Relaxed structures from a DFT study of a Si dangling bond (backed by three Si) near the interface of HfSiO4 on Si(001)

They can include metastable forms and reference structures, such as a clean host or a free molecule. Learned potentials proposed many of the starting structures, and made any amorphous part.

A reaction's end (FH4Hf19O88Si123, net moment 1 μB), relaxed in r2SCAN:
235
Lattice="10.8885 0 0 0 10.8885 0 -1.2979 0.0441 32.6726" pbc="T T T"
O 9.246 1.454 0.142
O 1.205 3.962 0.066
O 3.592 6.839 0.064
Si 4.823 5.795 0.436
Si 5.624 10.27 0.443
Si 0.249 5.248 0.453
Si 8.102 2.523 0.63
Si 7.432 8.678 0.622
Si 10.351 0.369 0.682
Si 2.281 2.91 0.747
Si 2.549 7.949 0.718
Si 9.323 4.21 1.727
Si 6.477 1.266 1.764
Si 6.449 6.901 1.79
Si 3.838 9.556 1.848
Si 3.842 4.179 1.906
Si 9.189 9.597 1.881
Si 1.041 1.438 2.039
Si 1.102 6.754 2.057
Si 7.887 5.519 3.087
Si 2.466 0.026 3.228
Si 5.191 2.716 3.151
Si 10.559 8.203 3.221
Si 7.854 0.056 3.277
Si 10.578 2.874 3.283
Si 5.122 8.18 3.277
Si 2.504 5.46 3.385
Si 6.561 4.12 4.5
Si 3.804 1.417 4.576
Si 9.221 1.458 4.601
Si 9.189 6.85 4.565
Si 1.079 9.557 4.57
Si 6.497 9.565 4.618
Si 1.076 4.133 4.681
Si 3.819 6.861 4.697
Si 10.611 0.068 5.918
Si 5.216 5.465 5.944
Si 5.144 0.058 5.959
Si 2.441 2.744 5.981
Si 7.877 2.804 5.956
Si 10.574 5.522 5.959
Si 2.422 8.232 5.989
Si 7.861 8.204 5.963
Si 1.071 1.394 7.339
Si 6.513 1.429 7.303
Si 3.817 4.131 7.3
Si 9.237 4.152 7.337
Si 6.528 6.839 7.349
Si 1.049 6.872 7.322
Si 3.787 9.597 7.344
Si 9.245 9.59 7.282
Si 7.879 0.056 8.645
Si 2.439 5.503 8.643
Si 2.43 0.055 8.718
Si -0.287 2.779 8.689
Si 5.167 2.787 8.67
Si 7.891 5.499 8.721
Si -0.299 8.24 8.667
Si 5.151 8.218 8.694
Si 3.819 1.442 10.036
Si 9.209 1.414 10.031
Si 1.101 4.153 10.029
Si 3.768 6.855 10.043
Si 6.538 9.591 10.041
Si 6.506 4.136 10.063
Si 9.25 6.891 10.054
Si 1.057 9.566 10.054
Si -0.322 0.045 11.375
Si 5.182 0.086 11.39
Si 2.489 2.821 11.394
Si 7.846 2.755 11.421
Si -0.255 5.53 11.382
Si 5.139 5.511 11.408
Si 2.414 8.207 11.425
Si 7.882 8.229 11.43
Si 1.09 1.42 12.636
Si 9.236 4.168 12.68
Si 3.816 9.603 12.71
Si 6.484 1.419 12.85
Si 3.833 4.164 12.834
Si 1.073 6.85 12.831
Si 6.485 6.87 12.774
Si 9.233 9.6 12.803
Si -0.244 2.797 13.937
Si 2.432 0.084 14.004
Si 7.842 5.457 14.075
Si 5.149 8.287 14.131
Si 7.849 0.037 14.195
Si 2.476 5.516 14.21
Si -0.32 8.216 14.172
Si 5.153 2.804 14.267
Si 9.306 1.496 15.316
Si 1.052 4.078 15.414
Si 1.151 9.607 15.411
Si 3.655 1.421 15.508
Si 9.083 6.887 15.453
Si 6.594 4.137 15.63
Si 3.864 6.908 15.564
Si 6.503 9.564 15.63
Si -0.133 0.234 16.615
Si -0.494 5.351 16.575
Si 5.683 6.004 16.707
Si 8.36 3.02 16.828
Si 2.739 8.562 16.825
Si 4.894 10.828 16.811
Si 2.003 2.482 16.885
Si 7.346 7.713 16.893
O 9.394 4.235 17.258
O 0.886 1.315 17.409
O 3.86 9.67 17.519
H 9.961 10.368 17.615
O 0.348 6.215 17.659
O 5.372 0.844 18.104
O 8.211 2.134 18.172
O 2.09 8.241 18.297
O 2.397 3.005 18.369
O 7.693 7.979 18.453
F 7.352 5.553 19.262
Hf 0.626 7.141 19.328
O 3.167 0.634 19.617
Si 4.803 0.985 19.604
O -0.326 0.337 19.827
O 9.933 8.456 19.808
Hf 8.893 1.57 19.944
H 7.763 4.277 19.911
Hf 3.21 9.39 19.899
Hf 1.573 2.068 19.957
O 9.91 5.824 20.03
O 4.192 7.72 20.056
O -0.129 3.162 20.172
O 4.39 5.021 20.237
Hf 8.168 7.155 20.228
O 7.546 0.286 20.261
O 5.123 2.42 20.258
O 2.008 6.206 20.303
O 1.284 9.151 20.392
O 5.212 10.507 20.444
O 8.348 3.667 20.466
Si -0.235 9.739 20.535
Si 3.576 6.351 20.713
Si 9.836 4.367 20.759
Si 4.268 3.609 21.016
O 2.722 3.158 21.07
O 7.564 8.886 21.22
Si 6.623 10.273 21.41
O 7.005 6.195 21.767
O 1.384 0.923 21.867
O 9.284 1.667 22.049
O 3.188 9.75 22.05
O -0.652 9.872 22.087
O 9.997 4.652 22.337
O 3.672 6.571 22.294
O 9.278 7.271 22.312
O 4.887 3.874 22.52
O 6.912 0.515 22.597
O 5.737 9.207 22.591
Si 2.668 0.278 22.704
O 3.823 1.349 22.913
Si 7.986 1.632 23.092
Hf 7.359 7.949 23.141
Si 9.663 5.99 23.233
Hf -0.18 0.371 23.313
O 7.288 3.06 23.355
Hf 6.538 5.036 23.387
Hf 4.154 8.168 23.35
O 5.743 6.965 23.965
O 2.099 7.978 24.02
O 8.279 5.816 24.093
O 1.844 10.885 24.088
Hf 4.567 2.662 24.207
O 0.063 6.171 24.169
O 8.901 0.966 24.305
O 7.89 9.097 24.612
Si 1.355 6.806 24.878
O 5.655 1.264 25.017
O -0.228 10.016 24.951
O 5.597 4.353 25.201
O 2.455 5.653 25.214
O 3.972 9.222 25.176
O 2.999 3.094 25.333
Hf 1.752 9.422 25.724
Hf 8.852 10.287 25.774
Si 2.526 4.376 26.209
O 0.968 7.669 26.195
Si 5.909 1.071 26.58
Si 4.526 9.257 26.703
O 7.452 0.655 26.891
O -1.055 1.175 26.926
O 1.061 4.279 26.926
O 5.648 8.149 27.07
O 5.067 10.712 27.114
Hf 5.703 4.399 27.239
O 1.215 10.639 27.2
O 5.64 2.467 27.311
O 8.976 9.144 27.385
O 3.579 4.59 27.456
O 3.154 9.087 27.529
O 7.623 4.714 27.739
Si 0.21 0.78 27.798
O 1.13 2.018 28.388
Si 5.797 7.643 28.629
Hf 8.409 1.097 28.654
O 5.179 6.138 28.657
Hf 0.599 4.099 28.775
O 9.571 3.208 28.876
Si 8.473 8.883 28.89
Si 8.648 4.6 28.985
O 7.382 7.672 29.002
O 3.527 0.844 29.061
O -0.922 5.612 29.058
O -0.59 0.299 29.161
O 7.842 10.266 29.438
O 5.253 3.801 29.54
Si 2.301 1.697 29.577
O 1.622 5.722 29.638
O 4.907 8.566 29.593
Hf 3.675 5.041 29.708
Hf 3.349 9.778 29.667
O 7.183 2.071 29.778
O -1.086 8.511 29.81
O 2.402 3.309 29.895
O 1.612 8.782 29.925
O 7.728 4.548 30.329
Si 6.554 3.394 30.424
Hf 0.18 7.025 30.395
O 1.561 0.682 30.612
Hf 0.185 10.111 30.733
O 3.974 5.392 31.594
O 3.846 10.275 31.563
O -0.952 6.118 31.719
H 6.561 8.319 31.926
O 6.109 3.196 31.956
O -1.055 10.808 32.034
O 0.397 8.443 32.056
H 1.693 2.252 32.331

A reaction's end (FH4Hf19O88Si123, net moment 1 μB), relaxed in r2SCAN:
235
Lattice="10.8885 0 0 0 10.8885 0 -1.2979 0.0441 32.6726" pbc="T T T"
O 9.252 1.448 0.136
O 1.211 3.954 0.058
O 3.599 6.83 0.065
Si 0.254 5.238 0.45
Si 4.832 5.787 0.426
Si 5.632 10.261 0.433
Si 8.107 2.516 0.626
Si 7.44 8.67 0.611
Si 10.355 0.365 0.683
Si 2.288 2.901 0.738
Si 2.556 7.938 0.719
Si 9.331 4.2 1.722
Si 6.484 1.255 1.756
Si 6.458 6.893 1.78
Si 3.847 9.548 1.841
Si 3.851 4.169 1.895
Si 9.194 9.588 1.874
Si 1.048 1.432 2.035
Si 1.108 6.742 2.053
Si 5.198 2.706 3.141
Si 7.894 5.512 3.076
Si 2.473 0.017 3.219
Si 10.565 8.193 3.212
Si 7.86 0.046 3.269
Si 10.585 2.867 3.278
Si 5.131 8.172 3.267
Si 2.512 5.447 3.377
Si 6.568 4.112 4.486
Si 3.811 1.408 4.565
Si 9.228 1.448 4.589
Si 9.195 6.841 4.554
Si 1.086 9.548 4.558
Si 6.503 9.555 4.609
Si 1.084 4.123 4.675
Si 3.827 6.851 4.684
Si 5.15 0.048 5.948
Si 10.618 0.057 5.905
Si 7.884 2.796 5.941
Si 5.222 5.455 5.93
Si 10.58 5.513 5.948
Si 2.448 2.732 5.971
Si 2.429 8.221 5.975
Si 7.869 8.193 5.952
Si 1.078 1.381 7.326
Si 6.52 1.424 7.285
Si 3.825 4.121 7.284
Si 9.244 4.14 7.324
Si 6.534 6.828 7.335
Si 1.056 6.862 7.308
Si 3.792 9.586 7.331
Si 9.253 9.58 7.268
Si 7.886 0.051 8.623
Si 2.445 5.491 8.625
Si 2.435 0.043 8.705
Si -0.279 2.766 8.674
Si 5.174 2.778 8.653
Si 7.894 5.485 8.706
Si -0.289 8.232 8.653
Si 5.158 8.208 8.679
Si 3.826 1.432 10.017
Si 9.217 1.4 10.013
Si 1.114 4.136 10.013
Si 3.775 6.841 10.023
Si 9.255 6.879 10.029
Si 1.066 9.553 10.046
Si 6.54 9.593 10.016
Si 6.511 4.123 10.052
Si -0.315 0.035 11.362
Si 5.184 0.082 11.374
Si 7.847 2.731 11.403
Si 2.502 2.804 11.383
Si -0.249 5.519 11.352
Si 5.135 5.494 11.393
Si 2.429 8.19 11.41
Si 7.895 8.235 11.393
Si 1.102 1.404 12.624
Si 9.245 4.141 12.646
Si 6.474 6.891 12.723
Si 3.823 9.599 12.696
Si 6.489 1.402 12.841
Si 3.839 4.146 12.831
Si 1.077 6.828 12.802
Si 9.237 9.588 12.788
Si -0.222 2.793 13.919
Si 2.417 0.045 14.003
Si 7.901 5.531 13.952
Si -0.298 8.205 14.138
Si 5.174 8.307 14.113
Si 7.855 0.019 14.185
Si 2.463 5.494 14.191
Si 5.139 2.758 14.256
Si 9.314 1.493 15.269
Si 1.063 4.051 15.427
Si 9.129 6.856 15.401
Si 1.142 9.575 15.414
Si 3.648 1.37 15.49
Si 3.86 6.915 15.488
Si 6.538 9.548 15.661
Si 6.223 3.776 16.123
Si -0.154 0.217 16.596
Si -0.509 5.31 16.574
Si 5.679 6.007 16.648
Si 8.355 2.953 16.827
Si 7.404 7.623 16.835
Si 2.74 8.527 16.829
Si 4.892 10.794 16.824
Si 2.012 2.442 16.895
H 5.316 3.245 17.204
O 9.315 4.239 17.224
O 0.882 1.282 17.367
O 3.86 9.628 17.518
H 9.944 10.363 17.607
O 0.303 6.193 17.665
O 5.358 0.787 18.129
O 8.336 1.979 18.106
F 5.234 5.934 18.193
O 2.098 8.178 18.295
O 2.371 2.962 18.384
O 7.667 7.561 18.456
Hf 0.575 7.153 19.321
O 3.137 0.617 19.625
Si 4.769 0.975 19.619
O 9.905 8.544 19.783
O -0.3 0.421 19.857
Hf 3.193 9.389 19.923
Hf 8.85 1.687 19.989
Hf 1.503 2.066 19.989
O 9.793 5.863 19.995
O -0.122 3.24 20.151
O 4.126 7.714 20.202
O 7.498 0.365 20.309
O 5.073 2.417 20.253
O 4.289 5.012 20.328
O 1.913 6.224 20.349
Hf 8.22 7.269 20.345
O 8.316 3.607 20.448
O 1.264 9.175 20.357
Si -0.232 9.813 20.53
O 5.186 10.512 20.485
Si 9.702 4.369 20.716
Si 3.475 6.33 20.799
Si 4.218 3.576 21.045
O 2.68 3.116 21.124
O 7.579 8.961 21.263
Si 6.61 10.341 21.45
O 7.035 6.197 21.646
O 1.372 0.92 21.909
O 9.337 1.635 22.129
O 3.155 9.746 22.076
O -0.635 9.876 22.089
O 9.95 4.714 22.29
O 9.279 7.339 22.329
O 3.555 6.52 22.385
O 4.894 3.835 22.531
O 5.729 9.226 22.617
Si 2.653 0.278 22.741
O 6.911 0.549 22.662
O 3.825 1.33 22.947
Si 8.015 1.648 23.137
Si 9.65 6.02 23.212
Hf 7.336 7.978 23.191
Hf -0.191 0.369 23.335
Hf 6.544 5.015 23.323
Hf 4.114 8.168 23.327
O 7.349 3.097 23.374
O 5.727 6.939 23.891
O 8.239 5.887 24.048
O 2.061 7.992 24.037
O 1.841 10.886 24.13
Hf 4.558 2.661 24.227
O 0.029 6.177 24.179
O 8.893 0.971 24.369
O 7.841 9.11 24.661
Si 1.327 6.805 24.885
O 5.687 1.289 25.022
O -0.244 9.997 24.977
O 5.617 4.365 25.175
O 2.427 5.65 25.212
O 3.974 9.182 25.167
O 2.992 3.096 25.351
Hf 1.736 9.41 25.743
Hf 8.848 10.294 25.805
Si 2.514 4.382 26.214
O 0.952 7.655 26.215
Si 5.907 1.082 26.587
Si 4.529 9.249 26.691
O 7.439 0.659 26.932
O 1.056 4.276 26.942
O -1.062 1.163 26.954
O 5.662 8.156 27.073
O 5.048 10.717 27.081
Hf 5.705 4.41 27.214
O 1.2 10.61 27.24
O 5.617 2.48 27.308
O 3.58 4.608 27.449
O 8.97 9.152 27.416
O 3.16 9.079 27.525
O 7.622 4.71 27.735
Si 0.204 0.767 27.823
O 1.128 2.01 28.394
O 5.185 6.137 28.648
Si 5.8 7.642 28.631
Hf 8.403 1.091 28.684
Hf 0.594 4.089 28.787
O 9.564 3.204 28.889
Si 8.468 8.883 28.918
Si 8.643 4.598 28.986
O 7.381 7.669 29.019
O 3.536 0.841 29.053
O -0.926 5.609 29.061
O -0.594 0.301 29.192
O 5.246 3.801 29.543
O 7.837 10.261 29.477
Si 2.31 1.692 29.572
O 1.618 5.713 29.643
O 4.904 8.56 29.593
Hf 3.676 5.042 29.695
Hf 3.347 9.774 29.658
O 7.17 2.072 29.79
O -1.086 8.508 29.829
O 2.407 3.304 29.891
O 1.615 8.77 29.927
O 7.719 4.552 30.329
Si 6.545 3.4 30.428
Hf 0.18 7.018 30.395
O 1.579 0.668 30.608
Hf 0.196 10.102 30.742
O 3.98 5.393 31.584
O 3.852 10.268 31.555
O -0.954 6.111 31.719
H 6.57 8.311 31.916
O 6.108 3.201 31.963
O -1.039 10.802 32.045
O 0.401 8.431 32.06
H 1.697 2.241 32.322

A reaction's end (FH4Hf19O88Si123, net moment 1 μB), relaxed in r2SCAN:
235
Lattice="10.8885 0 0 0 10.8885 0 -1.2979 0.0441 32.6726" pbc="T T T"
O 9.245 1.438 0.138
O 1.202 3.945 0.062
O 3.592 6.823 0.066
Si 0.25 5.234 0.448
Si 4.827 5.781 0.427
Si 5.627 10.255 0.439
Si 8.104 2.511 0.626
Si 7.432 8.66 0.616
Si 10.35 0.356 0.683
Si 2.279 2.893 0.742
Si 2.551 7.934 0.719
Si 9.326 4.194 1.725
Si 6.479 1.25 1.758
Si 6.45 6.883 1.786
Si 3.841 9.54 1.846
Si 3.844 4.161 1.895
Si 9.188 9.579 1.875
Si 1.04 1.423 2.039
Si 1.101 6.737 2.053
Si 5.188 2.696 3.144
Si 7.885 5.5 3.082
Si 2.465 0.007 3.224
Si 10.556 8.183 3.216
Si 7.853 0.036 3.271
Si 10.577 2.857 3.282
Si 5.123 8.161 3.272
Si 2.503 5.438 3.377
Si 6.558 4.098 4.492
Si 3.802 1.397 4.571
Si 9.22 1.436 4.593
Si 9.186 6.829 4.56
Si 1.076 9.536 4.563
Si 6.496 9.544 4.613
Si 1.076 4.113 4.677
Si 3.818 6.839 4.688
Si 10.607 0.044 5.91
Si 7.873 2.78 5.946
Si 5.209 5.441 5.935
Si 5.141 0.035 5.953
Si 2.438 2.721 5.976
Si 10.571 5.5 5.954
Si 2.419 8.207 5.979
Si 7.857 8.181 5.959
Si 1.066 1.368 7.331
Si 6.512 1.405 7.295
Si 3.813 4.107 7.294
Si 9.232 4.125 7.327
Si 1.047 6.847 7.314
Si 6.521 6.813 7.34
Si 3.783 9.571 7.336
Si 9.243 9.566 7.276
Si 7.876 0.03 8.638
Si 2.431 5.476 8.637
Si 2.424 0.027 8.709
Si -0.296 2.749 8.681
Si 5.165 2.76 8.659
Si 7.88 5.468 8.709
Si -0.301 8.214 8.659
Si 5.144 8.191 8.687
Si 3.815 1.413 10.021
Si 9.204 1.385 10.029
Si 1.089 4.123 10.02
Si 3.761 6.826 10.037
Si 9.24 6.861 10.033
Si 1.053 9.539 10.049
Si 6.532 9.564 10.03
Si 6.501 4.103 10.059
Si 5.174 0.056 11.378
Si 7.837 2.719 11.423
Si 2.484 2.788 11.377
Si -0.28 5.494 11.366
Si 5.132 5.48 11.399
Si 2.406 8.175 11.423
Si 7.879 8.198 11.411
Si -0.327 10.903 11.373
Si 1.094 1.387 12.625
Si 9.222 4.135 12.683
Si 3.816 9.571 12.703
Si 6.471 1.379 12.85
Si 3.819 4.131 12.818
Si 1.042 6.817 12.807
Si 6.491 6.835 12.755
Si 9.222 9.562 12.793
Si -0.238 2.767 13.925
Si 2.431 0.047 14.002
Si 7.828 5.426 14.078
Si 5.167 8.252 14.118
Si 2.447 5.483 14.179
Si -0.337 8.178 14.169
Si 7.837 10.874 14.194
Si 5.128 2.765 14.257
Si 9.318 1.438 15.279
Si 1.047 4.051 15.41
Si 1.144 9.567 15.398
Si 3.644 1.389 15.51
Si 3.803 6.924 15.467
Si 9.068 6.853 15.464
Si 6.586 4.077 15.607
Si 6.491 9.517 15.656
Si -0.138 0.194 16.609
Si -0.503 5.312 16.581
Si 8.371 2.95 16.793
Si 2.733 8.527 16.829
Si 4.879 10.8 16.821
Si 1.994 2.456 16.889
Si 7.318 7.651 16.922
O 9.385 4.179 17.227
Si 5.988 5.684 17.223
O 0.88 1.284 17.368
O 3.845 9.639 17.52
H 9.971 10.336 17.625
O 0.325 6.175 17.677
H 4.61 5.753 17.76
O 5.355 0.816 18.107
O 8.22 2.031 18.101
O 2.075 8.194 18.286
O 2.368 2.983 18.371
F 6.831 5.178 18.538
O 7.658 7.811 18.515
Hf 0.581 7.158 19.32
O 3.15 0.641 19.617
Si 4.783 0.996 19.607
O -0.31 0.44 19.848
O 9.929 8.546 19.799
Hf 3.203 9.415 19.91
Hf 8.839 1.712 19.963
Hf 1.514 2.095 19.987
O 9.783 5.875 19.988
O -0.117 3.26 20.138
O 4.155 7.725 20.089
O 5.091 2.443 20.228
O 4.328 5.043 20.247
O 7.505 0.381 20.303
O 1.941 6.246 20.338
Hf 8.222 7.288 20.344
O 1.281 9.215 20.348
O 8.323 3.607 20.484
Si -0.222 9.833 20.524
O 5.199 10.532 20.473
Si 9.705 4.382 20.716
Si 3.515 6.364 20.74
Si 4.244 3.617 21.005
O 2.703 3.165 21.094
O 7.606 8.986 21.284
Si 6.622 10.357 21.445
O 7.031 6.232 21.658
O 1.389 0.948 21.894
O 9.339 1.646 22.115
O 3.173 9.759 22.06
O -0.613 9.895 22.087
O 9.974 4.734 22.286
O 3.626 6.569 22.32
O 9.29 7.354 22.332
O 4.905 3.878 22.497
O 5.736 9.239 22.608
Si 2.669 0.294 22.722
O 6.914 0.565 22.657
O 3.84 1.351 22.92
Si 8.021 1.664 23.126
Si 9.664 6.034 23.211
Hf 7.352 7.996 23.193
Hf -0.18 0.395 23.324
Hf 6.553 5.039 23.32
Hf 4.138 8.186 23.335
O 7.337 3.106 23.373
O 5.74 6.962 23.91
O 8.254 5.894 24.046
O 2.085 7.996 24.025
O 1.857 10.901 24.111
Hf 4.58 2.679 24.197
O 0.043 6.192 24.178
O 8.903 0.992 24.36
O 7.85 9.133 24.661
Si 1.345 6.819 24.88
O 5.679 1.3 25.018
O -0.229 10.021 24.966
O 5.623 4.382 25.166
O 2.442 5.661 25.206
O 3.979 9.211 25.171
O 3.015 3.11 25.326
Hf 1.748 9.431 25.73
Hf 8.863 10.316 25.799
Si 2.53 4.387 26.202
O 0.969 7.674 26.204
Si 5.913 1.097 26.582
Si 4.535 9.269 26.695
O 7.448 0.676 26.921
O 1.07 4.274 26.928
O -1.051 1.176 26.951
O 5.664 8.169 27.07
O 5.06 10.733 27.09
Hf 5.713 4.424 27.206
O 1.21 10.624 27.229
O 5.63 2.495 27.304
O 3.589 4.61 27.442
O 8.981 9.168 27.409
O 3.167 9.095 27.529
O 7.63 4.72 27.731
Si 0.212 0.775 27.82
O 1.135 2.016 28.395
O 5.19 6.145 28.642
Si 5.805 7.651 28.627
Hf 8.41 1.099 28.678
Hf 0.603 4.097 28.775
O 9.572 3.211 28.883
Si 8.475 8.892 28.908
Si 8.65 4.604 28.982
O 7.388 7.677 29.008
O 3.541 0.847 29.061
O -0.919 5.615 29.054
O -0.588 0.304 29.186
O 5.253 3.809 29.543
O 7.842 10.269 29.468
Si 2.314 1.698 29.577
O 1.623 5.72 29.634
O 4.91 8.566 29.593
Hf 3.683 5.047 29.693
Hf 3.351 9.777 29.66
O 7.178 2.077 29.786
O -1.082 8.512 29.823
O 2.411 3.312 29.891
O 1.618 8.775 29.926
O 7.727 4.557 30.326
Si 6.552 3.405 30.426
Hf 0.183 7.02 30.392
O 1.578 0.675 30.609
Hf 0.198 10.105 30.741
O 3.979 5.394 31.584
O 3.849 10.265 31.561
O -0.948 6.106 31.716
H 6.56 8.3 31.92
O 6.114 3.2 31.96
O -1.042 10.799 32.042
O 0.402 8.431 32.058
H 1.686 2.232 32.325

A reaction's end (FH4Hf19O88Si123, net moment 1 μB), relaxed in r2SCAN:
235
Lattice="10.8885 0 0 0 10.8885 0 -1.2979 0.0441 32.6726" pbc="T T T"
O 9.244 1.445 0.138
O 1.201 3.953 0.062
O 3.59 6.828 0.065
Si 4.823 5.785 0.436
Si 5.625 10.26 0.44
Si 0.246 5.24 0.452
Si 8.1 2.514 0.628
Si 7.43 8.667 0.62
Si 10.349 0.362 0.682
Si 2.278 2.902 0.744
Si 2.55 7.938 0.721
Si 9.321 4.2 1.724
Si 6.475 1.256 1.76
Si 6.447 6.891 1.789
Si 3.838 9.548 1.846
Si 3.84 4.168 1.903
Si 9.187 9.588 1.877
Si 1.038 1.43 2.038
Si 1.099 6.744 2.055
Si 5.188 2.705 3.147
Si 7.884 5.509 3.083
Si 2.463 0.016 3.224
Si 10.555 8.193 3.217
Si 7.851 0.045 3.273
Si 10.574 2.865 3.281
Si 5.12 8.172 3.275
Si 2.501 5.448 3.382
Si 6.557 4.109 4.493
Si 3.8 1.407 4.571
Si 9.218 1.448 4.595
Si 9.185 6.84 4.56
Si 1.075 9.547 4.564
Si 6.494 9.556 4.614
Si 1.072 4.123 4.678
Si 3.816 6.851 4.692
Si 10.607 0.057 5.911
Si 7.872 2.793 5.949
Si 5.211 5.454 5.936
Si 5.139 0.048 5.954
Si 2.437 2.733 5.976
Si 10.569 5.512 5.955
Si 2.417 8.221 5.982
Si 7.857 8.193 5.958
Si 1.066 1.382 7.331
Si 6.509 1.419 7.296
Si 3.813 4.121 7.292
Si 9.231 4.141 7.329
Si 6.523 6.827 7.34
Si 1.044 6.862 7.316
Si 3.781 9.586 7.338
Si 9.241 9.579 7.274
Si 7.874 0.043 8.636
Si 2.434 5.492 8.633
Si 2.423 0.044 8.71
Si -0.294 2.767 8.679
Si 5.163 2.777 8.661
Si 7.883 5.487 8.713
Si -0.304 8.231 8.661
Si 5.146 8.206 8.685
Si 3.813 1.432 10.024
Si 9.204 1.401 10.02
Si 1.095 4.141 10.016
Si 3.762 6.843 10.034
Si 9.242 6.881 10.042
Si 1.051 9.555 10.05
Si 6.531 9.578 10.03
Si 6.499 4.124 10.058
Si -0.329 0.035 11.368
Si 5.174 0.074 11.375
Si 7.841 2.738 11.41
Si 2.482 2.808 11.38
Si -0.262 5.519 11.365
Si 5.129 5.5 11.401
Si 2.412 8.196 11.417
Si 7.873 8.216 11.42
Si 1.089 1.408 12.625
Si 9.236 4.149 12.659
Si 3.812 9.595 12.702
Si 6.476 1.4 12.836
Si 3.818 4.151 12.823
Si 1.063 6.838 12.814
Si 6.477 6.857 12.766
Si 9.22 9.59 12.792
Si -0.241 2.788 13.924
Si 2.423 0.069 13.998
Si 7.836 5.431 14.049
Si 5.146 8.282 14.126
Si 7.839 0.024 14.19
Si 5.138 2.782 14.246
Si 2.453 5.501 14.198
Si -0.325 8.207 14.152
Si 9.302 1.488 15.292
Si 1.041 4.064 15.419
Si 9.086 6.861 15.413
Si 1.131 9.601 15.405
Si 3.647 1.406 15.501
Si 3.828 6.913 15.537
Si 6.584 4.107 15.598
Si 6.5 9.552 15.641
Si -0.153 0.229 16.61
Si -0.517 5.335 16.575
Si 5.667 5.998 16.608
Si 8.348 2.995 16.809
Si 2.709 8.555 16.827
Si 4.877 10.813 16.814
Si 1.999 2.466 16.886
Si 7.356 7.666 16.851
O 9.345 4.239 17.251
O 0.877 1.306 17.389
O 3.835 9.659 17.522
H 9.95 10.369 17.621
O 0.31 6.207 17.668
O 5.351 0.832 18.105
O 8.218 2.057 18.109
O 2.054 8.228 18.296
O 2.393 2.985 18.369
O 7.74 7.806 18.426
F 6.764 5.607 19.321
Hf 0.584 7.135 19.331
O 3.153 0.635 19.629
Si 4.789 0.986 19.607
H 5.918 5.377 19.759
O 9.92 8.495 19.817
O -0.306 0.393 19.85
Hf 3.19 9.407 19.899
Hf 8.854 1.675 19.954
Hf 1.53 2.096 19.975
O 9.78 5.838 19.988
O 4.181 7.72 20.041
O -0.113 3.233 20.135
O 5.108 2.429 20.246
O 7.523 0.341 20.286
O 4.468 5.049 20.253
O 2.004 6.183 20.265
Hf 8.165 7.21 20.285
O 1.276 9.16 20.387
O 8.324 3.571 20.491
Si -0.233 9.787 20.534
O 5.205 10.517 20.458
Si 9.705 4.348 20.722
Si 3.55 6.371 20.71
Si 4.272 3.598 21.033
O 2.718 3.218 21.061
O 7.567 8.921 21.228
Si 6.628 10.321 21.419
O 7.003 6.219 21.758
O 1.398 0.955 21.884
O 9.337 1.63 22.109
O 3.185 9.759 22.051
O -0.625 9.876 22.097
O 9.977 4.701 22.289
O 3.645 6.576 22.285
O 9.267 7.31 22.309
O 4.906 3.879 22.521
O 6.924 0.528 22.636
O 5.739 9.221 22.6
Si 2.676 0.292 22.71
O 3.838 1.363 22.904
Si 8.017 1.635 23.118
Si 9.667 6.011 23.206
Hf 7.348 7.972 23.168
Hf -0.177 0.385 23.318
Hf 4.152 8.177 23.35
O 7.315 3.065 23.39
Hf 6.569 5.024 23.397
O 5.735 6.963 23.953
O 2.106 7.983 24.022
O 8.286 5.85 24.084
O 0.066 6.188 24.144
O 1.863 10.894 24.098
Hf 4.582 2.66 24.217
O 8.903 0.968 24.35
O 7.881 9.101 24.641
Si 1.353 6.81 24.872
O 5.65 1.253 25.03
O -0.218 10.018 24.965
O 5.616 4.359 25.198
O 2.447 5.651 25.209
O 3.985 9.22 25.175
O 3.013 3.099 25.335
Hf 1.752 9.426 25.725
Hf 8.865 10.292 25.791
Si 2.529 4.379 26.209
O 0.966 7.67 26.19
Si 5.91 1.066 26.593
Si 4.533 9.249 26.704
O 7.454 0.659 26.91
O -1.049 1.17 26.944
O 1.067 4.272 26.93
O 5.655 8.14 27.07
O 5.074 10.701 27.125
Hf 5.708 4.399 27.244
O 1.223 10.632 27.216
O 5.63 2.467 27.31
O 8.983 9.149 27.403
O 3.584 4.599 27.453
O 3.159 9.077 27.527
O 7.628 4.707 27.744
Si 0.216 0.773 27.813
O 1.134 2.014 28.398
Si 5.803 7.638 28.632
Hf 8.415 1.091 28.669
O 5.187 6.133 28.662
Hf 0.604 4.093 28.778
O 9.575 3.202 28.887
Si 8.476 8.881 28.904
Si 8.653 4.594 28.991
O 7.387 7.669 29.008
O 3.534 0.841 29.063
O -0.918 5.607 29.061
O -0.583 0.292 29.175
O 5.255 3.798 29.538
O 7.846 10.261 29.458
Si 2.309 1.694 29.583
O 1.625 5.717 29.639
O 4.91 8.561 29.593
Hf 3.677 5.041 29.708
Hf 3.353 9.773 29.663
O 7.181 2.068 29.78
O -1.082 8.506 29.822
O 2.409 3.307 29.898
O 1.618 8.776 29.928
O 7.729 4.544 30.334
Si 6.553 3.392 30.426
Hf 0.183 7.02 30.399
O 1.571 0.677 30.618
Hf 0.195 10.105 30.742
O 3.977 5.387 31.595
O 3.849 10.266 31.56
O -0.953 6.111 31.719
H 6.558 8.305 31.925
O 6.106 3.19 31.957
O -1.05 10.802 32.038
O 0.399 8.434 32.059
H 1.688 2.243 32.328
